Relaxed surfaces of FeNi4Co4 (I4/mmm)

Miller indices refer to the conventional cell with roughly a = 7.4 Å, c = 3.5 Å. A slab's termination, or an adsorbate's site, needn't be the most stable one. Unless it was free, the lattice is the bulk crystal's, which may come from another functional.

A (301) slab (24 Co, 6 Fe and 24 Ni atoms, net moment 79.8 μB), relaxed in r2SCAN:
54
Lattice="7.4326 0 0 3.7163 6.4341 0 0 0 24.3049" pbc="T T F"
Ni 2.463 1.404 7.127
Ni 4.969 1.404 7.127
Co 7.433 1.429 7.084
Fe 3.716 3.566 7.096
Ni 4.967 5.714 7.12
Ni 9.899 5.714 7.12
Co 7.433 5.751 7.118
Co 6.218 3.574 7.172
Co 8.647 3.574 7.172
Fe 7.433 0.007 9.113
Ni 1.248 2.149 9.103
Co 3.716 2.124 9.118
Ni 6.185 2.149 9.103
Ni 2.479 4.286 9.116
Ni 4.953 4.286 9.116
Co 7.433 4.305 9.081
Co 6.231 6.421 9.1
Co 8.635 6.421 9.1
Ni 1.247 0.708 11.15
Co 3.716 0.736 11.11
Ni 6.186 0.708 11.15
Co 2.508 2.859 11.145
Co 4.925 2.859 11.145
Ni 6.185 5.005 11.134
Ni 8.681 5.005 11.134
Fe 7.433 2.852 11.158
Co 3.716 4.989 11.178
Co 3.716 3.586 13.127
Fe 7.433 5.723 13.147
Ni 2.47 1.433 13.155
Ni 4.963 1.433 13.155
Co 7.433 1.405 13.194
Ni 6.185 3.57 13.17
Ni 8.681 3.57 13.17
Co 4.925 5.716 13.16
Co 9.941 5.716 13.16
Co 7.433 0.017 15.187
Fe 3.716 2.134 15.192
Co 6.231 2.154 15.205
Co 8.635 2.154 15.205
Ni 2.479 4.289 15.189
Ni 4.953 4.289 15.189
Co 7.433 4.27 15.224
Ni 6.185 6.426 15.202
Ni 8.681 6.426 15.202
Co 6.218 5.001 17.133
Co 8.647 5.001 17.133
Ni 1.253 0.737 17.177
Co 3.716 0.712 17.221
Ni 6.179 0.737 17.177
Co 7.433 2.825 17.187
Ni 2.466 2.861 17.184
Ni 4.967 2.861 17.184
Fe 3.716 5.009 17.209

A (110) slab (8 Co, 2 Fe and 8 Ni atoms, net moment 27 μB), relaxed in r2SCAN with the first 6 atoms held:
18
Lattice="3.5015 0 0 1.7508 5.2557 0 0 0 22.8902" pbc="T T F"
Ni 1.751 0 10.565
Co 3.502 1.775 10.551
Co 1.751 3.481 10.551
Fe 0 0 12.326
Ni 1.751 1.761 12.326
Ni 3.502 3.495 12.326
Fe 1.751 0 7.1
Ni 3.502 1.754 7.12
Ni 1.751 3.501 7.12
Ni 0 0 8.804
Co 1.751 1.766 8.821
Co 3.502 3.49 8.821
Ni 1.751 0 14.094
Co 3.502 1.778 14.13
Co 1.751 3.477 14.13
Ni 0 0 15.775
Co 1.751 1.714 15.823
Co 3.502 3.541 15.823

A (411) slab (28 Co, 7 Fe and 28 Ni atoms, net moment 92.5 μB), relaxed in r2SCAN with the first 21 atoms held:
63
Lattice="7.4302 0 0 1.2424 8.1216 0 0 0 24.8222" pbc="T T F"
Co 1.225 3.968 10.775
Ni 3.718 3.972 10.796
Co 6.21 3.993 10.796
Ni 2.472 1.883 11.333
Fe 4.955 1.888 11.337
Ni 7.438 1.893 11.341
Co 2.498 7.93 11.899
Co 4.942 7.905 11.878
Ni 7.435 7.926 11.878
Ni 1.242 5.86 12.398
Co 3.735 5.881 12.399
Co 6.18 5.857 12.378
Fe 2.48 3.776 12.94
Ni 4.963 3.781 12.944
Ni 7.427 3.771 12.936
Co 1.225 1.672 13.481
Ni 3.718 1.693 13.481
Co 6.21 1.696 13.502
Co 3.705 7.745 13.981
Ni 6.197 7.749 14.001
Co 1.26 7.769 14.001
Co 2.452 2.226 7.171
Ni 7.416 2.164 7.157
Co 4.962 2.292 7.187
Ni 1.254 0.186 7.638
Co 6.193 0.17 7.634
Co 3.746 0.235 7.684
Ni 1.229 6.226 8.165
Fe 3.714 6.238 8.154
Ni 6.217 6.248 8.182
Co 7.421 4.149 8.564
Co 2.444 4.142 8.658
Ni 4.949 4.175 8.658
Co 1.251 2.105 9.197
Co 3.7 2.098 9.174
Ni 6.171 2.087 9.202
Ni 2.479 0.005 9.745
Ni 6.182 8.109 9.739
Fe 8.669 8.113 9.741
Ni 2.486 6.04 10.276
Co 4.97 6.04 10.292
Co 7.43 6.005 10.265
Ni 2.483 5.664 14.551
Ni 4.948 5.672 14.55
Fe 7.436 5.667 14.551
Ni 1.244 3.581 15.078
Co 3.733 3.579 15.107
Co 6.165 3.563 15.087
Ni 2.478 1.489 15.596
Co 4.965 1.527 15.614
Co 7.422 1.503 15.603
Ni 2.476 7.524 16.176
Fe 4.965 7.552 16.206
Ni 7.448 7.56 16.166
Co 3.707 5.44 16.605
Co 1.231 5.489 16.693
Ni 6.199 5.468 16.653
Co 2.491 3.43 17.113
Co 4.994 3.426 17.156
Ni 7.424 3.43 17.152
Fe 1.238 1.334 17.619
Ni 6.151 1.41 17.649
Ni 3.72 1.419 17.659

A (211) slab (20 Co, 5 Fe and 20 Ni atoms, net moment 66 μB), relaxed in r2SCAN:
45
Lattice="5.5396 0 0 -1.6599 7.2424 0 0 0 25.4109" pbc="T T F"
Co 1.676 1.655 7.21
Co 1.08 4.061 7.221
Ni 0.531 6.471 7.193
Fe 5.515 0 7.886
Ni -0.553 2.428 7.91
Ni 4.427 4.808 7.907
Co 2.792 3.181 8.625
Ni 3.332 0.757 8.663
Co 2.211 5.587 8.691
Ni 1.114 1.514 9.496
Co 0.584 3.958 9.469
Co 0.005 6.318 9.487
Fe 4.431 2.288 10.31
Ni 3.876 4.707 10.293
Ni 3.331 7.114 10.307
Co 2.753 0.608 11.104
Ni 2.208 3.046 11.089
Co 1.642 5.477 11.069
Co 0.578 1.383 11.926
Ni 0.011 3.813 11.911
Co -0.528 6.243 11.894
Ni 3.875 2.152 12.715
Fe 3.326 4.571 12.705
Ni 2.777 6.99 12.696
Co 2.195 0.517 13.485
Co 1.641 2.9 13.517
Ni 1.102 5.33 13.5
Co 0.02 1.292 14.307
Co -0.529 3.665 14.342
Ni -1.095 6.097 14.322
Ni 3.322 2.029 15.104
Ni 2.777 4.436 15.118
Fe 2.221 6.855 15.101
Ni 1.659 0.386 15.915
Co 1.108 2.824 15.924
Co 0.529 5.185 15.942
Ni 4.981 1.144 16.747
Co 4.442 3.556 16.72
Co 3.861 5.962 16.786
Fe 2.797 1.901 17.525
Ni 2.225 4.335 17.504
Ni 1.666 6.714 17.501
Co 1.097 0.245 18.201
Ni 0.582 2.672 18.218
Co 0.033 5.082 18.19

A (411) slab (28 Co, 7 Fe and 28 Ni atoms, net moment 92.6 μB), relaxed in r2SCAN:
63
Lattice="7.4302 0 0 1.2424 8.1216 0 0 0 24.8804" pbc="T T F"
Co 6.204 0.12 7.207
Ni 1.27 0.153 7.191
Co 3.724 0.191 7.221
Ni 1.242 6.197 7.685
Fe 3.717 6.215 7.695
Ni 6.216 6.229 7.694
Co 2.467 4.13 8.247
Ni 4.969 4.156 8.206
Co 7.395 4.165 8.218
Co 1.267 2.102 8.625
Co 3.723 2.108 8.6
Ni 6.189 2.087 8.637
Ni 4.952 0.003 9.24
Ni 2.492 0.014 9.262
Fe 1.253 8.12 9.253
Ni 2.491 6.042 9.797
Co 4.987 6.031 9.806
Co 7.428 6.01 9.797
Co 1.236 3.967 10.252
Ni 3.723 3.975 10.294
Co 6.217 3.985 10.29
Ni 2.468 1.891 10.802
Fe 4.955 1.895 10.818
Ni 7.439 1.898 10.81
Co 2.501 7.935 11.412
Co 4.947 7.903 11.386
Ni 7.434 7.926 11.384
Co 6.182 5.848 11.897
Ni 1.248 5.857 11.917
Co 3.742 5.881 11.92
Fe 2.48 3.776 12.44
Ni 7.427 3.77 12.429
Ni 4.963 3.783 12.452
Co 1.218 1.672 12.961
Ni 3.712 1.696 12.964
Co 6.208 1.705 12.983
Co 3.702 7.74 13.468
Ni 6.198 7.748 13.497
Co 1.255 7.771 13.495
Ni 2.492 5.662 14.078
Ni 4.951 5.655 14.07
Fe 7.435 5.658 14.063
Ni 1.237 3.578 14.587
Co 3.724 3.586 14.628
Co 6.173 3.568 14.59
Ni 2.469 1.511 15.084
Co 4.963 1.543 15.083
Co 7.403 1.522 15.075
Ni 2.468 7.539 15.619
Fe 4.949 7.554 15.628
Ni 7.438 7.55 15.64
Ni 6.201 5.466 16.243
Co 1.237 5.445 16.281
Co 3.693 5.451 16.255
Co 2.493 3.422 16.633
Co 4.995 3.388 16.662
Ni 7.421 3.397 16.675
Fe 1.243 1.338 17.185
Ni 6.174 1.324 17.187
Ni 3.717 1.356 17.195
Co 1.236 7.362 17.659
Ni 3.69 7.4 17.689
Co 6.186 7.433 17.674

A (101) slab (16 Co, 4 Fe and 16 Ni atoms, net moment 53.4 μB), relaxed in r2SCAN with the first 12 atoms held:
36
Lattice="5.5396 0 0 0.5533 5.5119 0 0 0 25.7573" pbc="T T F"
Co 0.577 0.522 11.307
Ni 4.433 2.331 11.291
Ni 2.762 4.178 11.291
Co 2.196 1.987 12.336
Ni 3.88 0.178 12.352
Ni 0.564 3.843 12.352
Co 5.563 1.649 13.405
Fe 3.88 3.51 13.405
Co 2.196 5.371 13.405
Ni 3.326 1.33 14.458
Ni 1.655 3.177 14.458
Co 5.563 5.033 14.475
Co 3.867 1.882 7.182
Co 2.259 3.66 7.182
Fe 6.084 5.503 7.183
Co 1.661 1.503 8.077
Ni 5.537 3.322 8.067
Ni 3.859 5.178 8.067
Ni 4.994 1.185 9.195
Co 3.318 3.002 9.2
Ni 1.678 4.85 9.195
Co 2.749 0.855 10.214
Co 1.125 2.65 10.214
Fe 4.984 4.508 10.222
Co 1.088 0.984 15.525
Ni 5.002 2.844 15.542
Ni 3.33 4.693 15.542
Fe 2.763 2.5 16.548
Co 4.441 0.638 16.577
Co 1.079 4.356 16.577
Ni 2.227 0.317 17.654
Ni 0.538 2.184 17.654
Co 4.442 4.018 17.713
Co 0.02 0.018 18.536
Ni 3.883 1.847 18.577
Ni 2.225 3.68 18.577

A (100) slab (12 Co, 3 Fe and 12 Ni atoms, net moment 40 μB), relaxed in r2SCAN:
27
Lattice="3.5015 0 0 0 7.4326 0 0 0 24.0633" pbc="T T F"
Co 0 0 7.212
Ni 0 2.468 7.158
Ni 0 4.965 7.158
Co 1.751 1.211 8.273
Fe 1.751 3.716 8.281
Co 1.751 6.222 8.273
Co 0 0 9.519
Ni 0 2.473 9.566
Ni 0 4.96 9.566
Ni 1.751 1.242 10.782
Co 1.751 3.716 10.826
Ni 1.751 6.19 10.782
Fe 0 0 12.032
Co 0 2.508 12.032
Co 0 4.924 12.032
Co 1.751 3.716 13.237
Ni 1.751 1.242 13.281
Ni 1.751 6.19 13.281
Co 0 0 14.544
Ni 0 2.473 14.497
Ni 0 4.96 14.497
Co 1.751 1.211 15.79
Fe 1.751 3.716 15.782
Co 1.751 6.222 15.79
Co 0 0 16.851
Ni 0 2.468 16.905
Ni 0 4.965 16.905

A (001) slab (24 Co, 6 Fe and 24 Ni atoms, net moment 81.3 μB), relaxed in r2SCAN:
54
Lattice="7.4326 0 0 0 7.4326 0 0 0 22.8938" pbc="T T F"
Fe 0 0 7.102
Co 2.495 0 7.117
Co 4.938 0 7.117
Co 0 2.495 7.117
Ni 2.479 2.479 7.103
Ni 4.954 2.479 7.103
Co 0 4.938 7.117
Ni 2.479 4.954 7.103
Ni 4.954 4.954 7.103
Co 3.716 1.236 8.798
Ni 1.251 1.251 8.807
Ni 6.182 1.251 8.807
Co 1.236 3.716 8.798
Fe 3.716 3.716 8.824
Co 6.196 3.716 8.798
Ni 1.251 6.182 8.807
Co 3.716 6.196 8.798
Ni 6.182 6.182 8.807
Fe 0 0 10.574
Co 2.513 0 10.561
Co 4.92 0 10.561
Co 0 2.513 10.561
Ni 2.471 2.471 10.58
Ni 4.962 2.471 10.58
Co 0 4.92 10.561
Ni 2.471 4.962 10.58
Ni 4.962 4.962 10.58
Ni 1.245 1.245 12.314
Co 3.716 1.204 12.333
Ni 6.187 1.245 12.314
Co 1.204 3.716 12.333
Fe 3.716 3.716 12.319
Co 6.229 3.716 12.333
Ni 1.245 6.187 12.314
Co 3.716 6.229 12.333
Ni 6.187 6.187 12.314
Fe 0 0 14.069
Co 2.48 0 14.096
Co 4.953 0 14.096
Co 0 2.48 14.096
Ni 2.466 2.466 14.086
Ni 4.967 2.466 14.086
Co 0 4.953 14.096
Ni 2.466 4.967 14.086
Ni 4.967 4.967 14.086
Ni 1.238 1.238 15.79
Co 3.716 1.221 15.776
Ni 6.195 1.238 15.79
Co 1.221 3.716 15.776
Fe 3.716 3.716 15.792
Co 6.211 3.716 15.776
Ni 1.238 6.195 15.79
Co 3.716 6.211 15.776
Ni 6.195 6.195 15.79

A (321) slab (24 Co, 6 Fe and 24 Ni atoms, net moment 80.5 μB), relaxed in r2SCAN:
54
Lattice="5.5396 0 0 2.773 9.8283 0 0 0 24.2221" pbc="T T F"
Ni 2.785 0.46 7.199
Ni 5.479 3.839 7.223
Co 2.736 7.013 7.213
Fe 0.544 1.433 7.729
Co 3.284 4.704 7.726
Co 6.093 8.006 7.715
Co 6.67 5.647 8.24
Ni 3.887 8.888 8.238
Ni 3.873 2.353 8.272
Ni 1.677 3.271 8.82
Ni 4.446 6.541 8.778
Co 7.207 9.81 8.823
Co 2.227 0.953 9.445
Co 2.225 7.499 9.417
Fe 4.986 4.22 9.482
Co 5.569 8.434 9.999
Ni 5.537 1.871 10.056
Ni 2.762 5.146 10.052
Co 3.302 2.786 10.649
Ni 6.109 6.089 10.629
Ni 3.339 9.367 10.624
Co 3.846 0.463 11.181
Co 1.137 3.73 11.235
Fe 3.896 7.022 11.217
Co 1.682 1.423 11.808
Ni 4.442 4.683 11.832
Ni 7.194 7.957 11.802
Ni 4.977 2.338 12.39
Co 2.198 5.599 12.414
Ni 4.998 8.892 12.42
Fe 5.523 -0.001 13.005
Co 2.742 3.291 12.987
Co 5.573 6.559 13.041
Ni 3.31 0.932 13.593
Co 6.117 4.235 13.573
Ni 3.314 7.483 13.599
Ni 1.117 1.875 14.17
Ni 3.883 5.151 14.166
Co 6.623 8.415 14.223
Fe 4.433 2.801 14.74
Co 7.193 6.068 14.778
Co 4.427 9.35 14.805
Ni 4.974 0.48 15.444
Ni 2.203 3.75 15.403
Co 4.985 7.039 15.399
Co 2.749 1.374 15.982
Ni 5.546 4.668 15.95
Ni 2.765 7.962 15.984
Co 6.135 2.318 16.497
Fe 3.336 5.588 16.494
Co 6.099 8.843 16.507
Co 1.144 0.009 17.01
Ni 3.941 3.182 16.999
Ni 6.634 6.562 17.023

A (101) slab (16 Co, 4 Fe and 16 Ni atoms, net moment 53.2 μB), relaxed in r2SCAN:
36
Lattice="5.5396 0 0 0.5533 5.5119 0 0 0 25.782" pbc="T T F"
Ni 2.221 0.343 7.16
Ni 0.563 2.176 7.16
Co 4.395 3.976 7.181
Co 3.869 1.847 8.126
Co 2.224 3.665 8.126
Fe 6.083 5.503 8.094
Co 1.676 1.516 9.184
Ni 5.551 3.347 9.193
Ni 3.885 5.189 9.193
Co 3.302 2.987 10.227
Ni 4.987 1.178 10.25
Ni 1.67 4.844 10.25
Co 2.756 0.864 11.304
Co 1.135 2.656 11.304
Fe 4.99 4.515 11.313
Co 0.58 0.525 12.379
Ni 4.433 2.329 12.357
Ni 2.76 4.178 12.357
Ni 3.879 0.179 13.425
Co 2.193 1.983 13.402
Ni 0.566 3.842 13.425
Co 5.556 1.645 14.478
Fe 3.875 3.506 14.469
Co 2.192 5.364 14.478
Ni 3.326 1.331 15.532
Ni 1.656 3.176 15.532
Co 5.564 5.033 15.555
Co 1.098 0.993 16.598
Ni 4.981 2.831 16.589
Ni 3.315 4.673 16.589
Co 4.444 0.662 17.656
Fe 2.783 2.517 17.688
Co 1.102 4.356 17.656
Ni 2.21 0.333 18.621
Ni 0.552 2.166 18.621
Co 4.471 4.044 18.601
